Trigonal HfVInC from first principles

HfVInC was built from TiVInC (P-3m1; itself a constructed crystal) by replacing Ti by Hf.

How was it computed?
The geometry is from r2SCAN (our DFT code, 500 eV cutoff) under symmetry constraints. Values from PBEsol (our DFT code) follow a separate relaxation.

Computing times, on virtual CPUs of a shared AMD EPYC server
Method | k-points | One run
r2SCAN (our DFT code) | 13×13×3 | 64 s on 1 CPU
PBEsol (our DFT code) | 13×13×3 | 28 s on 1 CPU
MS-PBEl (VASP) | 13×13×3 | not given
r2SCAN+D3(BJ) (our DFT code) | 13×13×3 | 42 s on 1 CPU
HSE06 (our DFT code) | 11×11×3 | 48 s on 8 CPUs
PBEsol+DMFT (w2dynamics) | 14×14×4 | not given
One run is the wall time to compute the 8-atom cell from scratch, at fixed geometry with those k-points, plus any analysis of its bands, orbitals and charges, which differs between methods. DMFT's k-points and times are for primitive cells, which can have fewer atoms, and one run covers its bands and all the iterations of its loop.

The formation energy's elemental references include diamond-cubic C. The resistivity is only the part that phonons cause in a perfect, ordered crystal, by the Boltzmann equation with harmonic phonons and no thermal expansion. In tests, half of 74 compounds measured 1.1 to 2 times r2SCAN's value, or 1.2 to 2.1 times PBEsol's, in part from their defects. A quarter measured more, carbides often several times as much, and a few about a third less than was computed. Spin-orbit coupling is left out, and can matter with Hf: in tests with Ta, W, Re, Ir and Pt, leaving it out put the resistivity 4 to 36% low. The mean over directions is the inverse of the mean conductivity, and is near a polycrystal's value.

Where are the atoms?
{"space_group": "P-3m1 (No. 164)", "abc_angstrom": [3.205, 3.205, 13.975], "angles": [90, 90, 120], "sites": [["C", "1a", 0, 0, 0], ["C", "1b", 0, 0, 0.5], ["Hf", "2d", 0.3333, 0.6667, 0.0895], ["V", "2d", 0.3333, 0.6667, 0.4337], ["In", "2d", 0.6667, 0.3333, 0.2696]]}

What does the calculation predict?
Property | Method and value
Formation energy (eV/atom) | r2SCAN gives −0.606, PBEsol gives −0.555
Volume per atom (Å³) | r2SCAN gives 15.54, PBEsol gives 15.19
Resistivity from phonons at 300 K (mean over directions), in μΩ cm | r2SCAN gives 48.0, PBEsol gives 42.8
Bulk modulus (GPa) | PBEsol gives 144

It has no band gap in r2SCAN, and the states at the Fermi level are mainly V d. It has none in HSE06 either. Dynamical mean-field theory (PBEsol+DMFT in w2dynamics; U = 4.9 eV and J = 0.64 eV on V d) describes the paramagnet at 600 K. Such results depend on U and J. The paramagnet is a Fermi liquid. It has a mass enhancement of 1.2 and no large unscreened d moment.

What is known of its stability?
At 0 K, r2SCAN finds no imaginary vibration in a supercell of 400 atoms.